Relaxed structures: Fm-3m KF(100) on Immm Li2PdO2(001)

5 cells of KF(100) on 6 of Li2PdO2(001), with [011] along [010]; the film is strained by +0.0% and −3.9% in the plane and +0.9% along its normal. The learned potential PET-MAD placed the film on the substrate, for up to three pairs of terminations. DFT then relaxed up to 6 Å on each side of the interface, with the rest of the substrate held and the rest of the film rigid, and the same atoms of each slab alone.

The interface (35 F, 35 K, 60 Li, 60 O and 30 Pd atoms), relaxed in r2SCAN+rVV10:
220
Lattice="0 3.7321 0 -17.9307 0 0 0 0 53.76" pbc="T T F"
Li -16.442 1.86 7.125
Li -13.454 1.86 7.125
Li -10.466 1.86 7.125
Li -7.477 1.86 7.125
Li -4.489 1.86 7.125
Li -1.5 1.86 7.125
O -16.439 3.725 7.256
O -13.45 3.725 7.256
O -10.462 3.725 7.256
O -7.473 3.725 7.256
O -4.485 3.725 7.256
O -1.496 3.725 7.256
Pd -14.943 3.728 8.61
Pd -11.954 3.728 8.61
Pd -8.966 3.728 8.61
Pd -5.977 3.728 8.61
Pd -2.989 3.728 8.61
Pd 0 3.728 8.61
O -16.437 3.729 10.011
O -13.449 3.729 10.011
O -10.461 3.729 10.011
O -7.472 3.729 10.011
O -4.484 3.729 10.011
O -1.495 3.729 10.011
Li -16.438 1.862 10.478
Li -13.449 1.862 10.478
Li -10.461 1.862 10.478
Li -7.472 1.862 10.478
Li -4.484 1.862 10.478
Li -1.495 1.862 10.478
Li -17.928 3.729 11.361
Li -14.94 3.729 11.361
Li -11.951 3.729 11.361
Li -8.963 3.729 11.361
Li -5.975 3.729 11.361
Li -2.986 3.729 11.361
O -14.942 1.863 11.815
O -11.954 1.863 11.815
O -8.965 1.863 11.815
O -5.977 1.863 11.815
O -2.988 1.863 11.815
O 0 1.863 11.815
Pd -16.436 1.866 13.197
Pd -13.448 1.866 13.197
Pd -10.46 1.866 13.197
Pd -7.471 1.866 13.197
Pd -4.483 1.866 13.197
Pd -1.494 1.866 13.197
O -14.942 1.866 14.584
O -11.954 1.866 14.584
O -8.965 1.866 14.584
O -5.977 1.866 14.584
O -2.988 1.866 14.584
O 0 1.866 14.584
Li -14.942 0 15.03
Li -11.954 0 15.03
Li -8.965 0 15.03
Li -5.977 0 15.03
Li -2.988 0 15.03
Li 0 0 15.03
Li -16.436 1.866 15.943
Li -13.448 1.866 15.943
Li -10.46 1.866 15.943
Li -7.471 1.866 15.943
Li -4.483 1.866 15.943
Li -1.494 1.866 15.943
O -16.436 0 16.39
O -13.448 0 16.39
O -10.46 0 16.39
O -7.471 0 16.39
O -4.483 0 16.39
O -1.494 0 16.39
Pd -14.942 0 17.776
Pd -11.954 0 17.776
Pd -8.965 0 17.776
Pd -5.977 0 17.776
Pd -2.988 0 17.776
Pd 0 0 17.776
O -16.436 0 19.163
O -13.448 0 19.163
O -10.46 0 19.163
O -7.471 0 19.163
O -4.483 0 19.163
O -1.494 0 19.163
Li -16.436 1.866 19.61
Li -13.448 1.866 19.61
Li -10.46 1.866 19.61
Li -7.471 1.866 19.61
Li -4.483 1.866 19.61
Li -1.494 1.866 19.61
Li -14.942 0 20.523
Li -11.954 0 20.523
Li -8.965 0 20.523
Li -5.977 0 20.523
Li -2.988 0 20.523
Li 0 0 20.523
O -14.942 1.866 20.969
O -11.954 1.866 20.969
O -8.965 1.866 20.969
O -5.977 1.866 20.969
O -2.988 1.866 20.969
O 0 1.866 20.969
Pd -16.436 1.866 22.356
Pd -13.448 1.866 22.356
Pd -10.46 1.866 22.356
Pd -7.471 1.866 22.356
Pd -4.483 1.866 22.356
Pd -1.494 1.866 22.356
O -17.927 1.866 23.743
O -14.942 1.866 23.747
O -11.957 1.866 23.743
O -8.969 1.865 23.738
O -5.977 1.865 23.735
O -2.985 1.865 23.738
Li -11.972 0 24.213
Li -17.91 3.732 24.213
Li -14.941 3.732 24.231
Li -8.991 3.731 24.176
Li -5.975 3.731 24.153
Li -2.96 3.731 24.176
Li -7.483 1.865 25.046
Li -4.468 1.865 25.047
Li -16.428 1.866 25.126
Li -13.455 1.866 25.126
Li -10.479 1.866 25.093
Li -1.472 1.866 25.094
O -10.474 0 25.543
O -1.48 0 25.543
O -7.471 3.731 25.505
O -4.484 3.731 25.505
O -16.43 0 25.593
O -13.455 0 25.592
Pd -8.963 3.728 26.905
Pd -5.977 3.726 26.88
Pd -2.991 3.727 26.905
Pd -14.943 3.729 27.003
Pd -11.945 3.729 26.971
Pd -0.009 3.729 26.971
O -7.463 3.722 28.248
O -4.491 3.721 28.248
O -10.414 3.726 28.304
O -1.541 3.725 28.304
O -16.462 3.726 28.36
O -13.423 3.726 28.359
Li -7.189 1.856 28.5
Li -4.769 1.855 28.501
Li -16.593 1.86 28.701
Li -13.292 1.86 28.701
Li -10.065 1.86 28.667
Li -1.89 1.859 28.668
F -5.977 1.856 30.169
F -9.588 1.858 30.586
F -2.365 1.858 30.587
K -14.942 3.725 30.582
K -11.465 3.724 30.637
K -0.487 3.724 30.638
F -16.707 1.859 30.67
F -13.177 1.859 30.669
K -7.835 3.723 30.725
K -4.117 3.723 30.725
K -16.721 1.857 33.308
K -13.168 1.857 33.309
K -9.595 1.857 33.306
K -5.98 1.857 33.346
K -2.363 1.856 33.307
F -14.944 3.723 33.34
F -11.343 3.723 33.339
F -7.743 3.723 33.338
F -4.217 3.722 33.338
F -0.615 3.722 33.34
F -16.737 1.855 35.983
F -13.151 1.855 35.983
F -9.565 1.855 35.983
F -5.979 1.855 35.983
F -2.393 1.855 35.983
K -14.944 3.721 35.983
K -11.358 3.721 35.983
K -7.772 3.721 35.983
K -4.186 3.721 35.983
K -0.6 3.721 35.983
K -16.737 1.855 38.644
K -13.151 1.855 38.644
K -9.565 1.855 38.644
K -5.979 1.855 38.644
K -2.393 1.855 38.644
F -14.944 3.721 38.644
F -11.358 3.721 38.644
F -7.772 3.721 38.644
F -4.186 3.721 38.644
F -0.6 3.721 38.644
F -16.737 1.855 41.306
F -13.151 1.855 41.306
F -9.565 1.855 41.306
F -5.979 1.855 41.306
F -2.393 1.855 41.306
K -14.944 3.721 41.306
K -11.358 3.721 41.306
K -7.772 3.721 41.306
K -4.186 3.721 41.306
K -0.6 3.721 41.306
K -16.728 1.861 43.969
K -13.142 1.861 43.969
K -9.556 1.861 43.969
K -5.97 1.861 43.969
K -2.384 1.861 43.969
F -14.938 3.726 43.978
F -11.352 3.726 43.978
F -7.766 3.726 43.978
F -4.18 3.726 43.978
F -0.594 3.726 43.978
F -16.737 1.853 46.611
F -13.151 1.853 46.611
F -9.565 1.853 46.611
F -5.979 1.853 46.611
F -2.393 1.853 46.611
K -14.944 3.72 46.635
K -11.357 3.72 46.635
K -7.771 3.72 46.635
K -4.185 3.72 46.635
K -0.599 3.72 46.635

The strained slab of Fm-3m KF(100) alone (35 F and 35 K atoms), relaxed in r2SCAN+rVV10:
70
Lattice="0 3.7321 0 -17.9307 0 0 0 0 30.24" pbc="T T F"
F -13.155 1.85 7.149
K -14.95 3.717 7.127
K -11.362 3.715 7.131
K -7.778 3.72 7.126
K -4.194 3.72 7.135
K -0.607 3.719 7.126
F -2.399 1.848 7.151
F -16.743 1.85 7.153
F -9.57 1.852 7.152
F -5.987 1.854 7.153
K -13.151 1.85 9.802
K -5.977 1.849 9.803
K -2.394 1.85 9.804
K -16.735 1.851 9.803
K -9.562 1.853 9.803
F -14.943 3.718 9.792
F -11.36 3.719 9.793
F -7.77 3.72 9.792
F -4.185 3.718 9.792
F -0.6 3.718 9.794
F -16.736 1.85 12.463
F -13.15 1.85 12.463
F -9.564 1.85 12.463
F -5.978 1.85 12.463
F -2.392 1.85 12.463
K -14.943 3.716 12.463
K -11.357 3.716 12.463
K -7.771 3.716 12.463
K -4.185 3.716 12.463
K -0.599 3.716 12.463
K -16.736 1.85 15.124
K -13.15 1.85 15.124
K -9.564 1.85 15.124
K -5.978 1.85 15.124
K -2.392 1.85 15.124
F -14.943 3.716 15.124
F -11.357 3.716 15.124
F -7.771 3.716 15.124
F -4.185 3.716 15.124
F -0.599 3.716 15.124
F -16.736 1.85 17.786
F -13.15 1.85 17.786
F -9.564 1.85 17.786
F -5.978 1.85 17.786
F -2.392 1.85 17.786
K -14.943 3.716 17.786
K -11.357 3.716 17.786
K -7.771 3.716 17.786
K -4.185 3.716 17.786
K -0.599 3.716 17.786
K -16.727 1.857 20.449
K -13.141 1.857 20.449
K -9.555 1.857 20.449
K -5.969 1.857 20.449
K -2.383 1.857 20.449
F -14.937 3.722 20.458
F -11.351 3.722 20.458
F -7.765 3.722 20.458
F -4.179 3.722 20.458
F -0.593 3.722 20.458
F -16.736 1.849 23.091
F -13.15 1.849 23.091
F -9.564 1.849 23.091
F -5.978 1.849 23.091
F -2.392 1.849 23.091
K -14.943 3.716 23.114
K -11.356 3.716 23.114
K -7.77 3.716 23.114
K -4.184 3.716 23.114
K -0.598 3.716 23.114
